Relaxed structures: P63/mmc CaIn2P2(0001) on F-43m GaAs(111)A

4 cells of CaIn2P2(0001) on 4 of GaAs(111)A, with [2-1-10] along [10-1]; the film is strained by −1.0% and −1.0% in the plane and +0.7% along its normal. The learned potential PET-MAD placed the film on the substrate, for up to three pairs of terminations. DFT then relaxed up to 6 Å on each side of the interface, with the rest of the substrate held and the rest of the film rigid, and the same atoms of each slab alone.

The interface (28 As, 12 Ca, 28 Ga, 24 In and 24 P atoms), relaxed in r2SCAN+rVV10:
116
Lattice="7.9899 0 0 3.9949 6.9194 0 0 0 60.48" pbc="T T F"
Ga 7.988 0.003 6.573
As 3.997 2.302 7.438
As 7.989 2.205 7.863
As 5.909 5.815 7.852
As 10.079 5.814 7.859
Ga 3.997 0.145 8.52
Ga 2.13 3.381 8.515
Ga 5.86 3.387 8.52
Ga 4.004 6.919 9.081
As 5.996 3.461 11.048
As 9.984 3.462 11.045
As 7.991 6.913 11.047
As 3.994 6.918 11.384
Ga 1.998 1.153 11.937
Ga 5.992 1.153 11.937
Ga 3.995 4.613 11.937
Ga 7.99 4.613 11.937
As 1.998 1.153 14.383
As 5.992 1.153 14.383
As 3.995 4.613 14.383
As 7.99 4.613 14.383
Ga 3.995 2.307 15.199
Ga 7.99 2.307 15.199
Ga 5.992 5.766 15.199
Ga 9.987 5.766 15.199
As 3.995 2.307 17.645
As 7.99 2.307 17.645
As 5.992 5.766 17.645
As 9.987 5.766 17.645
Ga 0 0 18.461
Ga 3.995 0 18.461
Ga 1.998 3.46 18.461
Ga 5.992 3.46 18.461
As 0 0 20.907
As 3.995 0 20.907
As 1.998 3.46 20.907
As 5.992 3.46 20.907
Ga 1.998 1.153 21.722
Ga 5.992 1.153 21.722
Ga 3.995 4.613 21.722
Ga 7.99 4.613 21.722
As 1.987 1.148 24.161
As 6.006 1.158 24.155
As 4.005 4.623 24.156
As 8.004 4.622 24.225
Ga 3.998 2.309 24.91
Ga 7.992 2.29 25.028
Ga 5.979 5.778 25.028
Ga 10.031 5.792 25.021
As 3.967 2.292 27.378
As 7.976 2.11 27.493
As 5.814 5.854 27.494
As 10.183 5.88 27.477
Ga 6.046 3.492 27.864
Ga 9.896 3.519 27.899
Ga 7.995 6.812 27.899
In 11.966 6.911 29.619
In 3.97 0.025 30.498
In 2.003 3.431 30.498
In 5.968 3.449 30.498
P 1.819 1.054 31.426
P 6.107 1.076 31.419
P 3.982 4.755 31.419
P 7.973 4.607 31.597
Ca 3.978 2.3 33.201
Ca 7.976 2.281 33.316
Ca 5.96 5.773 33.316
Ca 9.995 5.774 33.309
P 5.983 3.458 35.092
P 9.978 3.458 35.092
P 7.981 6.918 35.092
P 11.976 6.918 35.092
In 1.988 1.152 36.284
In 5.983 1.152 36.284
In 3.986 4.611 36.284
In 7.981 4.611 36.284
In 1.988 1.152 39.064
In 5.983 1.152 39.064
In 3.986 4.611 39.064
In 7.981 4.611 39.064
P 5.983 3.458 40.256
P 9.978 3.458 40.256
P 7.981 6.918 40.256
P 11.976 6.918 40.256
Ca 3.985 2.305 42.06
Ca 7.98 2.305 42.06
Ca 5.983 5.764 42.06
Ca 9.978 5.764 42.06
P 1.988 1.151 43.863
P 5.983 1.151 43.863
P 3.986 4.611 43.863
P 7.981 4.611 43.863
In 5.983 3.458 45.055
In 9.978 3.458 45.055
In 7.981 6.918 45.055
In 11.976 6.918 45.055
In 5.983 3.458 47.835
In 9.978 3.458 47.835
In 7.981 6.918 47.835
In 11.976 6.918 47.835
P 1.988 1.152 49.027
P 5.983 1.152 49.027
P 3.986 4.611 49.027
P 7.981 4.611 49.027
Ca 3.987 2.302 50.861
Ca 7.982 2.302 50.861
Ca 5.985 5.762 50.861
Ca 9.98 5.762 50.861
P 5.984 3.456 52.6
P 9.979 3.456 52.6
P 7.982 6.916 52.6
P 11.977 6.916 52.6
In 1.988 1.152 53.869
In 5.983 1.152 53.869
In 3.985 4.612 53.869
In 7.98 4.612 53.869

The strained slab of P63/mmc CaIn2P2(0001) alone (12 Ca, 24 In and 24 P atoms), relaxed in r2SCAN+rVV10:
60
Lattice="7.9899 0 0 3.9949 6.9194 0 0 0 38.4" pbc="T T F"
In 2.163 3.343 7.111
In 4.161 6.801 7.111
In 3.943 0.035 8.232
In 5.94 3.494 8.232
P 6.142 1.072 8.724
P 8.138 4.532 8.726
P 1.915 1.163 8.922
P 3.912 4.623 8.923
Ca 3.922 2.33 10.714
Ca 8.032 2.28 10.692
Ca 10.029 5.739 10.692
Ca 5.92 5.79 10.713
P 5.986 3.459 12.501
P 9.981 3.459 12.501
P 7.984 6.919 12.501
P 11.979 6.919 12.501
In 1.991 1.153 13.693
In 5.986 1.153 13.693
In 3.989 4.612 13.693
In 7.984 4.612 13.693
In 1.991 1.152 16.473
In 5.986 1.152 16.473
In 3.989 4.612 16.473
In 7.984 4.612 16.473
P 5.986 3.459 17.665
P 9.981 3.459 17.665
P 7.984 6.919 17.665
P 11.979 6.919 17.665
Ca 3.989 2.305 19.469
Ca 7.983 2.305 19.469
Ca 5.986 5.765 19.469
Ca 9.981 5.765 19.469
P 1.991 1.152 21.272
P 5.986 1.152 21.272
P 3.989 4.612 21.272
P 7.984 4.612 21.272
In 5.986 3.459 22.463
In 9.981 3.459 22.463
In 7.984 6.918 22.463
In 11.979 6.918 22.463
In 5.986 3.459 25.244
In 9.981 3.459 25.244
In 7.984 6.919 25.244
In 11.979 6.919 25.244
P 1.991 1.152 26.436
P 5.986 1.152 26.436
P 3.989 4.612 26.436
P 7.984 4.612 26.436
Ca 3.99 2.303 28.27
Ca 7.985 2.303 28.27
Ca 5.988 5.763 28.27
Ca 9.983 5.763 28.27
P 5.987 3.457 30.009
P 9.982 3.457 30.009
P 7.985 6.916 30.009
P 11.98 6.916 30.009
In 1.991 1.153 31.278
In 5.986 1.153 31.278
In 3.989 4.612 31.278
In 7.984 4.612 31.278

The interface (28 As, 12 Ca, 28 Ga, 24 In and 24 P atoms), relaxed in r2SCAN+rVV10:
116
Lattice="7.9899 0 0 3.9949 6.9194 0 0 0 60.48" pbc="T T F"
As 4.051 2.331 6.579
As 7.944 2.33 6.581
As 5.997 5.704 6.576
Ga 0.418 0.232 7.677
Ga 3.59 0.231 7.674
Ga 2.004 2.982 7.674
Ga 5.997 3.459 7.656
As 5.994 3.458 10.109
As 9.989 3.481 10.084
As 8.008 6.909 10.087
As 11.969 6.908 10.087
Ga 1.998 1.155 10.911
Ga 5.993 1.17 10.908
Ga 4.011 4.605 10.908
Ga 7.975 4.605 10.908
As 1.998 1.153 13.365
As 5.992 1.153 13.365
As 3.995 4.613 13.365
As 7.99 4.613 13.365
Ga 3.995 2.307 14.181
Ga 7.99 2.307 14.181
Ga 5.992 5.766 14.181
Ga 9.987 5.766 14.181
As 3.995 2.307 16.627
As 7.99 2.307 16.627
As 5.992 5.766 16.627
As 9.987 5.766 16.627
Ga 0 0 17.443
Ga 3.995 0 17.443
Ga 1.998 3.46 17.443
Ga 5.992 3.46 17.443
As 0 0 19.889
As 3.995 0 19.889
As 1.998 3.46 19.889
As 5.992 3.46 19.889
Ga 1.998 1.153 20.704
Ga 5.992 1.153 20.704
Ga 3.995 4.613 20.704
Ga 7.99 4.613 20.704
As 1.998 1.153 23.151
As 5.992 1.153 23.151
As 3.995 4.613 23.151
As 7.99 4.613 23.151
Ga 7.96 2.325 23.834
Ga 4.009 2.311 23.986
Ga 5.997 5.753 23.991
Ga 10.001 5.757 24.052
As 7.759 2.449 26.203
As 4.034 2.247 26.45
As 6.074 5.79 26.454
As 10.077 5.719 26.584
Ga 0.119 0.201 27.048
Ga 1.894 3.263 27.051
Ga 5.887 3.54 27.454
Ga 8.088 6.883 27.458
As 1.542 1.401 28.834
In 3.849 0.105 30.107
In 5.884 3.542 30.19
In 7.912 0.204 30.563
In 9.775 3.422 30.551
P 9.875 5.83 31.396
P 3.936 2.355 31.505
P 5.942 5.823 31.505
P 7.716 2.472 31.797
Ca 3.904 4.673 33.31
Ca 1.871 1.233 33.357
Ca 5.813 1.221 33.405
Ca 7.846 4.739 33.409
P 3.843 0.084 35.17
P 7.838 0.084 35.17
P 5.841 3.544 35.17
P 9.836 3.544 35.17
In 3.843 2.39 36.362
In 7.838 2.39 36.362
In 5.841 5.85 36.362
In 9.836 5.85 36.362
In 3.843 2.391 39.142
In 7.838 2.391 39.142
In 5.841 5.85 39.142
In 9.836 5.85 39.142
P 3.843 0.084 40.334
P 7.838 0.084 40.334
P 5.841 3.544 40.334
P 9.836 3.544 40.334
Ca 1.846 1.238 42.138
Ca 5.84 1.238 42.138
Ca 3.843 4.697 42.138
Ca 7.838 4.697 42.138
P 3.843 2.391 43.941
P 7.838 2.391 43.941
P 5.841 5.85 43.941
P 9.836 5.85 43.941
In 3.843 0.084 45.133
In 7.838 0.084 45.133
In 5.841 3.544 45.133
In 9.836 3.544 45.133
In 3.843 0.084 47.913
In 7.838 0.084 47.913
In 5.841 3.544 47.913
In 9.836 3.544 47.913
P 3.843 2.39 49.105
P 7.838 2.39 49.105
P 5.841 5.85 49.105
P 9.836 5.85 49.105
Ca 1.847 1.24 50.939
Ca 5.842 1.24 50.939
Ca 3.845 4.7 50.939
Ca 7.84 4.7 50.939
P 3.844 0.086 52.678
P 7.839 0.086 52.678
P 5.842 3.546 52.678
P 9.837 3.546 52.678
In 3.843 2.39 53.947
In 7.838 2.39 53.947
In 5.84 5.85 53.947
In 9.835 5.85 53.947
